Relaxed structures from a DFT study of an adlayer of OH on Si-terminated C54-TiSi2(111)

They can include metastable forms and reference structures, such as a clean host or a free molecule. Learned potentials proposed many of the starting structures, and made any amorphous part.

A slab (HOSi48Ti24), relaxed in rev-vdW-DF2 with the first 30 atoms held:
74
Lattice="11.8869 0 0 -3.2621 11.4608 0 0 0 22.5" pbc="T T F"
Si 0.07 2.651 6
Si 6.014 2.651 6
Si 2.945 6.471 6
Si 8.889 6.471 6
Si -0.123 10.292 6
Si 5.82 10.292 6
Si 3.042 1.896 6.934
Si 8.986 1.896 6.934
Si -0.026 5.716 6.934
Si 5.917 5.716 6.934
Si 2.849 9.536 6.934
Si 8.792 9.536 6.934
Ti 5.072 0.384 7.256
Ti 11.016 0.384 7.256
Ti 2.004 4.204 7.256
Ti 7.947 4.204 7.256
Ti -1.065 8.024 7.256
Ti 4.879 8.024 7.256
Ti -0.968 3.448 8.19
Ti 4.975 3.448 8.19
Ti 1.907 7.269 8.19
Ti 7.85 7.269 8.19
Ti -1.162 11.089 8.19
Ti 4.782 11.089 8.19
Si 1.062 1.936 8.512
Si 7.005 1.936 8.512
Si 3.937 5.757 8.512
Si 9.88 5.757 8.512
Si 0.868 9.577 8.512
Si 6.812 9.577 8.512
Si 6.87 5.021 9.449
Si 3.996 1.201 9.455
Si 9.937 1.21 9.455
Si 0.935 5.036 9.456
Si 3.802 8.845 9.461
Si -2.139 8.86 9.454
Si 2.926 3.448 9.733
Si 8.855 3.457 9.72
Si -0.151 7.274 9.738
Si 5.796 7.265 9.722
Si 2.728 11.09 9.729
Si 8.667 11.098 9.721
Si -0.04 2.695 10.543
Si 2.836 6.521 10.548
Si -0.249 10.319 10.543
Si 5.683 10.345 10.535
Si 5.88 2.689 10.554
Si 8.777 6.564 10.582
Ti 1.998 1.177 11.121
Ti 7.931 1.178 11.124
Ti -1.075 5.008 11.118
Ti 4.886 5.007 11.129
Ti 1.794 8.817 11.135
Ti 7.715 8.851 11.075
Ti 4.936 0.439 11.893
Ti 10.875 0.436 11.892
Ti 7.803 4.216 11.911
Ti 1.873 4.255 11.901
Ti -1.202 8.085 11.936
Ti 4.769 8.068 11.902
Si 9.779 2.713 12.213
Si 0.774 6.552 12.229
Si 6.81 6.588 12.231
Si -2.319 10.386 12.239
Si 3.831 2.745 12.259
Si 3.631 10.375 12.252
Si 0.22 2.588 12.908
Si 6.163 2.582 12.925
Si 9.171 6.083 12.917
Si 3.106 6.406 12.908
Si 5.969 10.238 12.892
Si 0.015 10.282 12.904
O -2.056 7.346 13.9
H 9.185 7.952 14.316

A slab (HOSi48Ti24), relaxed in rev-vdW-DF2 with the first 30 atoms held:
74
Lattice="11.8869 0 0 -3.2621 11.4608 0 0 0 22.5" pbc="T T F"
Si 0.07 2.651 6
Si 6.014 2.651 6
Si 2.945 6.471 6
Si 8.889 6.471 6
Si -0.123 10.292 6
Si 5.82 10.292 6
Si 3.042 1.896 6.934
Si 8.986 1.896 6.934
Si -0.026 5.716 6.934
Si 5.917 5.716 6.934
Si 2.849 9.536 6.934
Si 8.792 9.536 6.934
Ti 5.072 0.384 7.256
Ti 11.016 0.384 7.256
Ti 2.004 4.204 7.256
Ti 7.947 4.204 7.256
Ti -1.065 8.024 7.256
Ti 4.879 8.024 7.256
Ti -0.968 3.448 8.19
Ti 4.975 3.448 8.19
Ti 1.907 7.269 8.19
Ti 7.85 7.269 8.19
Ti -1.162 11.089 8.19
Ti 4.782 11.089 8.19
Si 1.062 1.936 8.512
Si 7.005 1.936 8.512
Si 3.937 5.757 8.512
Si 9.88 5.757 8.512
Si 0.868 9.577 8.512
Si 6.812 9.577 8.512
Si 3.993 1.215 9.455
Si 9.939 1.212 9.469
Si 0.929 5.033 9.45
Si 6.86 5.048 9.451
Si -2.143 8.848 9.457
Si 3.8 8.854 9.456
Si 2.929 3.462 9.736
Si -0.148 7.275 9.727
Si 5.79 7.282 9.735
Si 2.717 11.088 9.723
Si 8.67 11.094 9.735
Si 8.835 3.464 9.758
Si -0.011 2.712 10.504
Si 5.908 2.716 10.522
Si 2.83 6.523 10.539
Si 8.767 6.498 10.527
Si -0.248 10.339 10.537
Si 5.699 10.335 10.538
Ti 1.991 1.181 11.126
Ti 7.925 1.175 11.11
Ti -1.056 4.998 11.125
Ti 4.867 5 11.136
Ti 1.794 8.825 11.118
Ti 7.741 8.816 11.137
Ti 4.913 0.447 11.883
Ti 10.873 0.44 11.903
Ti 1.854 4.286 11.881
Ti -1.189 8.104 11.884
Ti 4.715 8.096 11.894
Ti 7.782 4.284 11.976
Si 3.764 2.745 12.275
Si 0.732 6.577 12.268
Si 6.646 6.576 12.272
Si -2.331 10.383 12.252
Si 3.605 10.398 12.254
Si 9.719 2.706 12.375
Si 0.195 2.605 12.854
Si 6.073 2.598 12.874
Si 3.063 6.438 12.9
Si 8.959 6.555 12.872
Si 0.005 10.255 12.899
Si 5.941 10.254 12.895
O 8.91 3.389 13.779
H 9.435 4.065 14.248

A slab (HOSi48Ti24), relaxed in rev-vdW-DF2 with the first 30 atoms held:
74
Lattice="11.8869 0 0 -3.2621 11.4608 0 0 0 22.5" pbc="T T F"
Si 0.07 2.651 6
Si 6.014 2.651 6
Si 2.945 6.471 6
Si 8.889 6.471 6
Si -0.123 10.292 6
Si 5.82 10.292 6
Si 3.042 1.896 6.934
Si 8.986 1.896 6.934
Si -0.026 5.716 6.934
Si 5.917 5.716 6.934
Si 2.849 9.536 6.934
Si 8.792 9.536 6.934
Ti 5.072 0.384 7.256
Ti 11.016 0.384 7.256
Ti 2.004 4.204 7.256
Ti 7.947 4.204 7.256
Ti -1.065 8.024 7.256
Ti 4.879 8.024 7.256
Ti -0.968 3.448 8.19
Ti 4.975 3.448 8.19
Ti 1.907 7.269 8.19
Ti 7.85 7.269 8.19
Ti -1.162 11.089 8.19
Ti 4.782 11.089 8.19
Si 1.062 1.936 8.512
Si 7.005 1.936 8.512
Si 3.937 5.757 8.512
Si 9.88 5.757 8.512
Si 0.868 9.577 8.512
Si 6.812 9.577 8.512
Si 3.989 1.205 9.454
Si 9.945 1.209 9.46
Si 0.933 5.032 9.459
Si 6.875 5.027 9.461
Si -2.136 8.85 9.453
Si 3.807 8.853 9.463
Si 2.923 3.454 9.734
Si 8.867 3.451 9.737
Si -0.146 7.272 9.729
Si 5.799 7.27 9.736
Si 2.724 11.093 9.736
Si 8.677 11.093 9.726
Si -0.043 2.706 10.54
Si 5.893 2.698 10.538
Si 2.826 6.528 10.542
Si 8.77 6.522 10.545
Si 5.708 10.341 10.539
Si -0.258 10.347 10.584
Ti 1.993 1.189 11.107
Ti 7.943 1.18 11.129
Ti -1.073 5.001 11.13
Ti 4.869 5.004 11.129
Ti 1.796 8.838 11.149
Ti 7.757 8.835 11.131
Ti 4.894 0.41 11.904
Ti 10.908 0.425 11.905
Ti 1.864 4.271 11.901
Ti 7.809 4.258 11.906
Ti -1.204 8.081 11.882
Ti 4.744 8.084 11.902
Si 3.81 2.737 12.261
Si 9.77 2.732 12.253
Si 0.749 6.572 12.259
Si 6.701 6.57 12.26
Si -2.181 10.398 12.263
Si 3.626 10.39 12.261
Si 0.219 2.594 12.899
Si 6.141 2.581 12.893
Si 3.086 6.421 12.901
Si 9.036 6.422 12.907
Si 5.961 10.245 12.897
Si 0.127 10.097 13.13
O 0.377 9.925 14.775
H -0.239 9.35 15.26

A slab (HOSi48Ti24), relaxed in rev-vdW-DF2 with the first 30 atoms held:
74
Lattice="11.8869 0 0 -3.2621 11.4608 0 0 0 22.5" pbc="T T F"
Si 0.07 2.651 6
Si 6.014 2.651 6
Si 2.945 6.471 6
Si 8.889 6.471 6
Si -0.123 10.292 6
Si 5.82 10.292 6
Si 3.042 1.896 6.934
Si 8.986 1.896 6.934
Si -0.026 5.716 6.934
Si 5.917 5.716 6.934
Si 2.849 9.536 6.934
Si 8.792 9.536 6.934
Ti 5.072 0.384 7.256
Ti 11.016 0.384 7.256
Ti 2.004 4.204 7.256
Ti 7.947 4.204 7.256
Ti -1.065 8.024 7.256
Ti 4.879 8.024 7.256
Ti -0.968 3.448 8.19
Ti 4.975 3.448 8.19
Ti 1.907 7.269 8.19
Ti 7.85 7.269 8.19
Ti -1.162 11.089 8.19
Ti 4.782 11.089 8.19
Si 1.062 1.936 8.512
Si 7.005 1.936 8.512
Si 3.937 5.757 8.512
Si 9.88 5.757 8.512
Si 0.868 9.577 8.512
Si 6.812 9.577 8.512
Si 3.985 1.227 9.45
Si 9.941 1.213 9.451
Si 0.926 5.033 9.457
Si 6.868 5.028 9.456
Si -2.144 8.856 9.454
Si 3.805 8.854 9.467
Si 2.916 3.462 9.736
Si 8.864 3.456 9.729
Si -0.157 7.268 9.725
Si 5.794 7.274 9.735
Si 8.681 11.102 9.738
Si 2.692 11.1 9.751
Si -0.043 2.703 10.539
Si 5.888 2.682 10.529
Si 2.826 6.516 10.536
Si 8.765 6.516 10.535
Si -0.225 10.351 10.521
Si 5.743 10.353 10.506
Ti 1.998 1.177 11.141
Ti 7.953 1.177 11.134
Ti -1.079 5.005 11.119
Ti 4.864 4.999 11.131
Ti 1.793 8.812 11.104
Ti 7.743 8.818 11.12
Ti 10.865 0.471 11.88
Ti 1.848 4.276 11.896
Ti 7.817 4.282 11.885
Ti -1.225 8.089 11.883
Ti 4.734 8.093 11.903
Ti 4.903 0.456 11.975
Si 3.787 2.756 12.276
Si 9.744 2.762 12.268
Si 0.731 6.579 12.254
Si 6.675 6.563 12.254
Si -2.395 10.38 12.285
Si 3.605 10.374 12.361
Si 0.19 2.62 12.899
Si 6.109 2.697 12.875
Si 3.068 6.438 12.893
Si 9.012 6.437 12.896
Si 5.963 10.244 12.857
Si -0.101 10.267 12.873
O 2.834 11.102 13.766
H 2.318 10.474 14.307

A slab (HOSi48Ti24), relaxed in rev-vdW-DF2 with the first 30 atoms held:
74
Lattice="11.8869 0 0 -3.2621 11.4608 0 0 0 22.5" pbc="T T F"
Si 0.07 2.651 6
Si 6.014 2.651 6
Si 2.945 6.471 6
Si 8.889 6.471 6
Si -0.123 10.292 6
Si 5.82 10.292 6
Si 3.042 1.896 6.934
Si 8.986 1.896 6.934
Si -0.026 5.716 6.934
Si 5.917 5.716 6.934
Si 2.849 9.536 6.934
Si 8.792 9.536 6.934
Ti 5.072 0.384 7.256
Ti 11.016 0.384 7.256
Ti 2.004 4.204 7.256
Ti 7.947 4.204 7.256
Ti -1.065 8.024 7.256
Ti 4.879 8.024 7.256
Ti -0.968 3.448 8.19
Ti 4.975 3.448 8.19
Ti 1.907 7.269 8.19
Ti 7.85 7.269 8.19
Ti -1.162 11.089 8.19
Ti 4.782 11.089 8.19
Si 1.062 1.936 8.512
Si 7.005 1.936 8.512
Si 3.937 5.757 8.512
Si 9.88 5.757 8.512
Si 0.868 9.577 8.512
Si 6.812 9.577 8.512
Si -2.15 8.835 9.45
Si 4 1.213 9.462
Si 9.937 1.208 9.459
Si 0.926 5.029 9.456
Si 6.872 5.024 9.455
Si 3.805 8.854 9.459
Si 2.918 3.454 9.727
Si 8.867 3.453 9.729
Si -0.156 7.274 9.724
Si 5.796 7.268 9.731
Si 2.724 11.094 9.742
Si 8.67 11.087 9.723
Si -0.062 2.697 10.539
Si 5.893 2.69 10.543
Si 2.83 6.517 10.545
Si 8.756 6.509 10.549
Si 5.706 10.343 10.542
Si -0.236 10.366 10.555
Ti 1.979 1.195 11.11
Ti 7.928 1.179 11.125
Ti -1.079 4.999 11.123
Ti 4.871 5.001 11.117
Ti 1.787 8.822 11.119
Ti 7.747 8.823 11.126
Ti 10.882 0.435 11.896
Ti 4.948 0.453 11.938
Ti 1.859 4.255 11.895
Ti 7.808 4.265 11.892
Ti -1.197 8.058 11.909
Ti 4.741 8.075 11.901
Si 3.819 2.752 12.248
Si 0.759 6.54 12.228
Si -2.26 10.41 12.24
Si 3.641 10.377 12.232
Si 9.76 2.74 12.259
Si 6.699 6.567 12.26
Si 0.211 2.596 12.899
Si 6.153 2.646 12.907
Si 3.091 6.406 12.91
Si 9.036 6.421 12.916
Si 0.035 10.073 12.893
Si 5.977 10.216 12.902
O 0.827 11.189 13.958
H 1.53 10.801 14.515

A slab (H3O3Si48Ti24), relaxed in rev-vdW-DF2 with the first 30 atoms held:
78
Lattice="11.8869 0 0 -3.2621 11.4608 0 0 0 22.5" pbc="T T F"
Si 0.07 2.651 6
Si 6.014 2.651 6
Si 2.945 6.471 6
Si 8.889 6.471 6
Si -0.123 10.292 6
Si 5.82 10.292 6
Si 3.042 1.896 6.934
Si 8.986 1.896 6.934
Si -0.026 5.716 6.934
Si 5.917 5.716 6.934
Si 2.849 9.536 6.934
Si 8.792 9.536 6.934
Ti 5.072 0.384 7.256
Ti 11.016 0.384 7.256
Ti 2.004 4.204 7.256
Ti 7.947 4.204 7.256
Ti -1.065 8.024 7.256
Ti 4.879 8.024 7.256
Ti -0.968 3.448 8.19
Ti 4.975 3.448 8.19
Ti 1.907 7.269 8.19
Ti 7.85 7.269 8.19
Ti -1.162 11.089 8.19
Ti 4.782 11.089 8.19
Si 1.062 1.936 8.512
Si 7.005 1.936 8.512
Si 3.937 5.757 8.512
Si 9.88 5.757 8.512
Si 0.868 9.577 8.512
Si 6.812 9.577 8.512
Si 0.922 5.022 9.449
Si 3.799 8.828 9.449
Si 4.01 1.207 9.451
Si 9.957 1.216 9.458
Si 6.872 5.018 9.462
Si -2.143 8.856 9.45
Si 2.916 3.444 9.734
Si 8.871 3.443 9.723
Si -0.15 7.272 9.715
Si 5.79 7.27 9.719
Si 2.733 11.077 9.719
Si 8.669 11.101 9.736
Si 5.888 2.698 10.543
Si 2.802 6.482 10.545
Si 8.759 6.527 10.535
Si -0.229 10.323 10.542
Si 5.708 10.38 10.566
Si -0.037 2.712 10.654
Ti -1.113 5.021 11.036
Ti 2.006 1.167 11.093
Ti 7.922 1.202 11.08
Ti 4.856 4.987 11.144
Ti 1.819 8.814 11.12
Ti 7.73 8.823 11.119
Ti 4.964 0.416 11.894
Ti 1.826 4.217 11.95
Ti 7.855 4.226 11.906
Ti 4.753 8.025 11.91
Ti -1.2 8.068 11.891
Ti 10.916 0.448 11.953
Si 3.826 2.7 12.237
Si 9.9 2.75 12.215
Si 6.727 6.512 12.204
Si 0.756 6.565 12.217
Si -2.285 10.341 12.198
Si 3.738 10.401 12.23
Si 6.17 2.592 12.902
Si 3.074 6.426 12.909
Si 9.063 6.387 12.896
Si 6.065 9.966 12.898
Si 0.046 10.212 12.906
Si 0.638 1.917 13.332
O 0.808 3.623 13.731
H -0.025 4.127 13.839
O 6.807 11.123 13.936
H 9.478 0.303 14.379
O 1.197 1.26 14.756
H 1.523 1.889 15.422

A slab (H3O3Si48Ti24), relaxed in rev-vdW-DF2 with the first 30 atoms held:
78
Lattice="11.8869 0 0 -3.2621 11.4608 0 0 0 22.5" pbc="T T F"
Si 0.07 2.651 6
Si 6.014 2.651 6
Si 2.945 6.471 6
Si 8.889 6.471 6
Si -0.123 10.292 6
Si 5.82 10.292 6
Si 3.042 1.896 6.934
Si 8.986 1.896 6.934
Si -0.026 5.716 6.934
Si 5.917 5.716 6.934
Si 2.849 9.536 6.934
Si 8.792 9.536 6.934
Ti 5.072 0.384 7.256
Ti 11.016 0.384 7.256
Ti 2.004 4.204 7.256
Ti 7.947 4.204 7.256
Ti -1.065 8.024 7.256
Ti 4.879 8.024 7.256
Ti -0.968 3.448 8.19
Ti 4.975 3.448 8.19
Ti 1.907 7.269 8.19
Ti 7.85 7.269 8.19
Ti -1.162 11.089 8.19
Ti 4.782 11.089 8.19
Si 1.062 1.936 8.512
Si 7.005 1.936 8.512
Si 3.937 5.757 8.512
Si 9.88 5.757 8.512
Si 0.868 9.577 8.512
Si 6.812 9.577 8.512
Si 0.921 5.024 9.447
Si 3.8 8.828 9.449
Si 4.008 1.208 9.453
Si 9.957 1.217 9.457
Si 6.872 5.017 9.463
Si -2.142 8.856 9.45
Si 2.914 3.445 9.733
Si 8.872 3.443 9.723
Si -0.149 7.272 9.714
Si 5.79 7.269 9.719
Si 2.733 11.078 9.721
Si 8.667 11.101 9.731
Si 5.889 2.696 10.544
Si 2.802 6.483 10.544
Si 8.759 6.526 10.536
Si -0.227 10.328 10.545
Si -0.038 2.712 10.65
Si 5.707 10.38 10.565
Ti -1.111 5.022 11.037
Ti 2.001 1.169 11.103
Ti 7.927 1.203 11.084
Ti 4.856 4.988 11.146
Ti 1.82 8.816 11.122
Ti 7.727 8.821 11.117
Ti 4.961 0.415 11.897
Ti 10.918 0.449 11.947
Ti 1.826 4.224 11.949
Ti 7.857 4.224 11.906
Ti 4.758 8.028 11.909
Ti -1.2 8.062 11.89
Si 3.829 2.701 12.233
Si 9.909 2.75 12.224
Si 6.729 6.511 12.204
Si 0.761 6.569 12.217
Si -2.282 10.334 12.179
Si 3.741 10.405 12.234
Si 6.169 2.594 12.904
Si 3.078 6.428 12.908
Si 9.065 6.381 12.897
Si 6.067 9.978 12.897
Si 0.053 10.194 12.909
Si 0.618 1.938 13.345
O 0.83 3.626 13.714
O 6.826 11.12 13.948
H 0.043 4.143 13.972
H 9.501 0.302 14.392
O 1.085 1.383 14.843
H 1.151 0.413 14.895

A slab (H3O3Si48Ti24), relaxed in rev-vdW-DF2 with the first 30 atoms held:
78
Lattice="11.8869 0 0 -3.2621 11.4608 0 0 0 22.5" pbc="T T F"
Si 0.07 2.651 6
Si 6.014 2.651 6
Si 2.945 6.471 6
Si 8.889 6.471 6
Si -0.123 10.292 6
Si 5.82 10.292 6
Si 3.042 1.896 6.934
Si 8.986 1.896 6.934
Si -0.026 5.716 6.934
Si 5.917 5.716 6.934
Si 2.849 9.536 6.934
Si 8.792 9.536 6.934
Ti 5.072 0.384 7.256
Ti 11.016 0.384 7.256
Ti 2.004 4.204 7.256
Ti 7.947 4.204 7.256
Ti -1.065 8.024 7.256
Ti 4.879 8.024 7.256
Ti -0.968 3.448 8.19
Ti 4.975 3.448 8.19
Ti 1.907 7.269 8.19
Ti 7.85 7.269 8.19
Ti -1.162 11.089 8.19
Ti 4.782 11.089 8.19
Si 1.062 1.936 8.512
Si 7.005 1.936 8.512
Si 3.937 5.757 8.512
Si 9.88 5.757 8.512
Si 0.868 9.577 8.512
Si 6.812 9.577 8.512
Si 4.011 1.203 9.444
Si -2.146 8.858 9.45
Si 9.954 1.209 9.458
Si 0.93 5.035 9.455
Si 6.87 5.012 9.454
Si 3.803 8.834 9.461
Si 2.922 3.444 9.741
Si 8.862 3.445 9.714
Si -0.154 7.277 9.723
Si 5.798 7.26 9.723
Si 2.733 11.081 9.725
Si 8.666 11.101 9.713
Si 2.829 6.5 10.541
Si -0.242 10.299 10.54
Si 5.675 10.336 10.538
Si 5.888 2.688 10.557
Si 8.755 6.567 10.568
Si -0.013 2.721 10.653
Ti 2.019 1.159 11.078
Ti 7.934 1.175 11.115
Ti -1.118 5.03 11.052
Ti 4.881 4.998 11.149
Ti 1.801 8.806 11.13
Ti 7.707 8.843 11.074
Ti 4.944 0.424 11.887
Ti 10.918 0.441 11.899
Ti 7.841 4.192 11.916
Ti -1.197 8.078 11.926
Ti 4.775 8.057 11.903
Ti 1.835 4.204 11.966
Si 3.832 2.707 12.244
Si 9.893 2.707 12.154
Si 0.773 6.543 12.186
Si 6.816 6.572 12.23
Si -2.309 10.351 12.21
Si 3.65 10.374 12.253
Si 6.169 2.578 12.929
Si 9.18 6.097 12.894
Si 3.099 6.4 12.894
Si 5.995 10.249 12.893
Si 0.027 10.273 12.904
Si 0.568 1.843 13.381
O 0.799 3.56 13.727
H -0.017 4.09 13.844
O -2.039 7.344 13.895
H 9.207 7.958 14.307
O 1.238 1.222 14.772
H 1.638 1.867 15.38

A slab (H6O6Si48Ti24), relaxed in rev-vdW-DF2 with the first 30 atoms held:
84
Lattice="11.8869 0 0 -3.2621 11.4608 0 0 0 22.5" pbc="T T F"
Si 0.07 2.651 6
Si 6.014 2.651 6
Si 2.945 6.471 6
Si 8.889 6.471 6
Si -0.123 10.292 6
Si 5.82 10.292 6
Si 3.042 1.896 6.934
Si 8.986 1.896 6.934
Si -0.026 5.716 6.934
Si 5.917 5.716 6.934
Si 2.849 9.536 6.934
Si 8.792 9.536 6.934
Ti 5.072 0.384 7.256
Ti 11.016 0.384 7.256
Ti 2.004 4.204 7.256
Ti 7.947 4.204 7.256
Ti -1.065 8.024 7.256
Ti 4.879 8.024 7.256
Ti -0.968 3.448 8.19
Ti 4.975 3.448 8.19
Ti 1.907 7.269 8.19
Ti 7.85 7.269 8.19
Ti -1.162 11.089 8.19
Ti 4.782 11.089 8.19
Si 1.062 1.936 8.512
Si 7.005 1.936 8.512
Si 3.937 5.757 8.512
Si 9.88 5.757 8.512
Si 0.868 9.577 8.512
Si 6.812 9.577 8.512
Si 4.035 1.216 9.445
Si 9.979 1.216 9.445
Si 0.916 5.003 9.449
Si 6.859 5.003 9.449
Si -2.145 8.837 9.441
Si 3.799 8.837 9.441
Si 2.931 3.438 9.726
Si 8.874 3.438 9.726
Si -0.152 7.267 9.71
Si 5.792 7.267 9.71
Si 2.724 11.084 9.726
Si 8.668 11.084 9.726
Si 2.792 6.476 10.534
Si 8.735 6.476 10.534
Si -0.198 10.364 10.584
Si 5.745 10.365 10.584
Si -0.035 2.707 10.666
Si 5.908 2.707 10.666
Ti 1.995 1.181 10.993
Ti 7.938 1.18 10.993
Ti -1.127 4.998 11.051
Ti 4.817 4.998 11.051
Ti 1.815 8.803 11.116
Ti 7.758 8.803 11.116
Ti -1.192 8.004 11.905
Ti 4.752 8.003 11.905
Ti 5.004 0.412 11.98
Ti 10.948 0.412 11.98
Ti 1.874 4.155 11.952
Ti 7.818 4.156 11.951
Si -2.179 10.339 12.146
Si 3.764 10.339 12.146
Si 3.961 2.712 12.187
Si 9.904 2.712 12.187
Si 0.775 6.481 12.166
Si 6.718 6.481 12.166
Si 3.092 6.394 12.9
Si 9.036 6.394 12.9
Si 0.191 9.848 12.932
Si 6.134 9.848 12.932
Si 0.819 1.837 13.26
Si 6.762 1.838 13.259
O 0.891 3.522 13.774
O 6.835 3.522 13.774
H 0.023 3.973 13.824
H 5.967 3.974 13.825
O 0.708 11.17 13.877
O 6.651 11.17 13.877
H 3.226 0.294 14.208
H 9.168 0.293 14.208
O 1.743 1.216 14.568
O 7.686 1.216 14.567
H 1.932 1.891 15.245
H 7.876 1.891 15.245

A slab (H6O6Si48Ti24), relaxed in rev-vdW-DF2 with the first 30 atoms held:
84
Lattice="11.8869 0 0 -3.2621 11.4608 0 0 0 22.5" pbc="T T F"
Si 0.07 2.651 6
Si 6.014 2.651 6
Si 2.945 6.471 6
Si 8.889 6.471 6
Si -0.123 10.292 6
Si 5.82 10.292 6
Si 3.042 1.896 6.934
Si 8.986 1.896 6.934
Si -0.026 5.716 6.934
Si 5.917 5.716 6.934
Si 2.849 9.536 6.934
Si 8.792 9.536 6.934
Ti 5.072 0.384 7.256
Ti 11.016 0.384 7.256
Ti 2.004 4.204 7.256
Ti 7.947 4.204 7.256
Ti -1.065 8.024 7.256
Ti 4.879 8.024 7.256
Ti -0.968 3.448 8.19
Ti 4.975 3.448 8.19
Ti 1.907 7.269 8.19
Ti 7.85 7.269 8.19
Ti -1.162 11.089 8.19
Ti 4.782 11.089 8.19
Si 1.062 1.936 8.512
Si 7.005 1.936 8.512
Si 3.937 5.757 8.512
Si 9.88 5.757 8.512
Si 0.868 9.577 8.512
Si 6.812 9.577 8.512
Si 9.966 1.202 9.432
Si 0.919 5.008 9.445
Si 6.868 5.023 9.447
Si 3.817 8.855 9.423
Si 3.994 1.197 9.456
Si -2.12 8.838 9.463
Si 2.923 3.443 9.706
Si 8.864 3.442 9.717
Si -0.149 7.263 9.712
Si 5.787 7.273 9.725
Si 2.716 11.094 9.705
Si 8.688 11.069 9.743
Si 8.767 6.474 10.54
Si -0.074 2.675 10.555
Si 2.831 6.538 10.583
Si 5.743 10.359 10.58
Si 5.912 2.693 10.653
Si -0.219 10.36 10.677
Ti 7.936 1.178 10.985
Ti 4.836 4.997 11.045
Ti 1.803 8.819 10.99
Ti 1.942 1.176 11.054
Ti -1.078 4.981 11.121
Ti 7.757 8.801 11.118
Ti 10.907 0.392 11.948
Ti 1.904 4.172 11.912
Ti 7.786 4.164 11.948
Ti -1.119 8.048 11.93
Ti 4.983 0.36 11.972
Ti 4.736 8.013 11.977
Si 3.934 2.659 12.119
Si 0.872 6.511 12.146
Si 3.751 10.338 12.114
Si 9.804 2.697 12.18
Si 6.732 6.488 12.161
Si -2.166 10.354 12.198
Si 0.249 2.585 12.925
Si 3.273 5.992 12.929
Si 9.056 6.407 12.902
Si 6.181 9.837 12.927
Si 6.709 1.815 13.253
Si 0.547 9.443 13.298
H 3.092 0.147 13.821
O 6.802 3.508 13.756
H 5.941 3.97 13.828
O 0.68 11.122 13.787
O 6.636 11.211 13.841
O 3.74 7.348 13.858
H 9.134 0.312 14.171
H 2.971 7.914 14.178
O 7.66 1.209 14.556
O 1.559 8.842 14.552
H 7.882 1.905 15.204
H 1.813 9.543 15.182

A slab (H6O6Si48Ti24), relaxed in rev-vdW-DF2 with the first 30 atoms held:
84
Lattice="11.8869 0 0 -3.2621 11.4608 0 0 0 22.5" pbc="T T F"
Si 0.07 2.651 6
Si 6.014 2.651 6
Si 2.945 6.471 6
Si 8.889 6.471 6
Si -0.123 10.292 6
Si 5.82 10.292 6
Si 3.042 1.896 6.934
Si 8.986 1.896 6.934
Si -0.026 5.716 6.934
Si 5.917 5.716 6.934
Si 2.849 9.536 6.934
Si 8.792 9.536 6.934
Ti 5.072 0.384 7.256
Ti 11.016 0.384 7.256
Ti 2.004 4.204 7.256
Ti 7.947 4.204 7.256
Ti -1.065 8.024 7.256
Ti 4.879 8.024 7.256
Ti -0.968 3.448 8.19
Ti 4.975 3.448 8.19
Ti 1.907 7.269 8.19
Ti 7.85 7.269 8.19
Ti -1.162 11.089 8.19
Ti 4.782 11.089 8.19
Si 1.062 1.936 8.512
Si 7.005 1.936 8.512
Si 3.937 5.757 8.512
Si 9.88 5.757 8.512
Si 0.868 9.577 8.512
Si 6.812 9.577 8.512
Si 3.999 1.204 9.436
Si 6.898 5.029 9.438
Si 3.786 8.824 9.438
Si 9.961 1.212 9.456
Si 0.93 5.011 9.456
Si -2.14 8.831 9.454
Si 2.909 3.448 9.713
Si 8.88 3.436 9.738
Si -0.126 7.257 9.722
Si 5.782 7.268 9.706
Si 2.722 11.088 9.7
Si 8.676 11.088 9.732
Si 8.77 6.502 10.543
Si 5.922 2.718 10.585
Si -0.254 10.321 10.552
Si 5.708 10.348 10.551
Si -0.016 2.71 10.675
Si 2.827 6.515 10.669
Ti 4.859 4.992 10.988
Ti 1.779 8.823 11.042
Ti 2.005 1.159 11.086
Ti 7.934 1.188 11.076
Ti -1.112 5.006 11.053
Ti 7.721 8.8 11.12
Ti 4.958 0.356 11.909
Ti 10.928 0.419 11.946
Ti -1.154 8.028 11.9
Ti 1.915 4.215 11.969
Ti 7.842 4.198 11.95
Ti 4.716 7.964 11.956
Si 3.944 2.682 12.14
Si 6.739 6.482 12.137
Si 9.921 2.724 12.213
Si 0.878 6.556 12.173
Si -2.261 10.306 12.174
Si 3.741 10.343 12.165
Si 6.368 2.166 12.937
Si 9.077 6.393 12.908
Si 6.071 9.949 12.882
Si 0.082 10.161 12.924
Si 0.605 1.912 13.328
Si 3.634 5.625 13.27
O 0.81 3.589 13.708
O 6.827 3.545 13.842
O 3.735 7.314 13.778
H 2.869 7.769 13.832
O 6.809 11.113 13.936
H 6.061 4.103 14.173
H 9.473 0.315 14.335
H 1.186 3.73 14.596
O 4.592 5.013 14.564
O 1.111 1.392 14.835
H 1.203 0.426 14.91
H 4.823 5.704 15.214
